Relaxed crystal structures

V2O5 (P4), relaxed in r2SCAN+rVV10:
{"group": "P4", "cell": {"a": 6.381, "c": 4.177}, "sites": [["V", "1a", 0, 0, 0.354], ["V", "1b", 0.5, 0.5, 0.814], ["V", "2c", 0, 0.5, 0.4916], ["O", "1a", 0, 0, 0.7328], ["O", "1b", 0.5, 0.5, 0.1938], ["O", "4d", 0.2841, 0.0408, 0.258], ["O", "4d", 0.5411, 0.2163, 0.7228]]}

NbVO5 (P4), relaxed in r2SCAN+rVV10:
{"group": "P4", "cell": {"a": 6.704, "c": 4.008}, "sites": [["Nb", "1a", 0, 0, 0.332], ["Nb", "1b", 0.5, 0.5, 0.8154], ["V", "2c", 0, 0.5, 0.5139], ["O", "1a", 0, 0, 0.7776], ["O", "1b", 0.5, 0.5, 0.2584], ["O", "4d", 0.2932, 0.0421, 0.2758], ["O", "4d", 0.5416, 0.2078, 0.7497]]}

AgVO3 (R3c), relaxed in r2SCAN+rVV10:
{"group": "R3c", "cell": {"a": 5.341, "c": 13.344}, "sites": [["Ag", "6a", 0, 0, 0.255], ["V", "6a", 0, 0, 0.0151], ["O", "18b", 0.109, 0.3263, 0.0714]]}

AgVO3 (C2/c), relaxed in r2SCAN+rVV10:
{"group": "C2/c", "cell": {"a": 10.69, "b": 9.675, "c": 5.715, "beta": 109.83}, "sites": [["Ag", "4e", 0, 0.083, 0.25], ["Ag", "4e", 0, 0.7547, 0.25], ["V", "8f", 0.1838, 0.4152, 0.2383], ["O", "8f", 0.1512, 0.0819, 0.6561], ["O", "8f", 0.132, 0.2568, 0.1389], ["O", "8f", 0.1293, 0.4606, 0.4903]]}

V2WO8 (Cmm2), relaxed in r2SCAN+rVV10:
{"group": "Cmm2", "cell": {"a": 19.187, "b": 3.67, "c": 3.975}, "sites": [["W", "2a", 0, 0, 0.07], ["V", "4d", 0.1883, 0, 0.1012], ["O", "2a", 0, 0, 0.507], ["O", "2b", 0, 0.5, -0.0123], ["O", "4d", 0.0981, 0, 0.0068], ["O", "4d", 0.2911, 0, 0.0203], ["O", "4d", 0.1879, 0, 0.5004]]}

NaVO3 (R-3), relaxed in r2SCAN+rVV10:
{"group": "R-3", "cell": {"a": 5.027, "c": 15.311}, "sites": [["Na", "6c", 0, 0, 0.1444], ["V", "6c", 0, 0, 0.3556], ["O", "18f", 0.002, 0.3919, 0.9297]]}

NaVO3 (Cc), relaxed in r2SCAN+rVV10:
{"group": "Cc", "cell": {"a": 8.944, "b": 5.452, "c": 5.584, "beta": 128.13}, "sites": [["Na", "4a", 0, 0.24, 0], ["V", "4a", 0.2426, 0.245, 0.7528], ["O", "4a", 0.2067, 0.4627, 0.923], ["O", "4a", 0.2722, 0.0077, 0.4467], ["O", "4a", 0.4894, 0.3084, 0.9162]]}

LiVO3 (R-3), relaxed in r2SCAN+rVV10:
{"group": "R-3", "cell": {"a": 4.874, "c": 13.893}, "sites": [["Li", "6c", 0, 0, 0.1453], ["V", "6c", 0, 0, 0.3592], ["O", "18f", 0.0056, 0.3718, 0.9231]]}
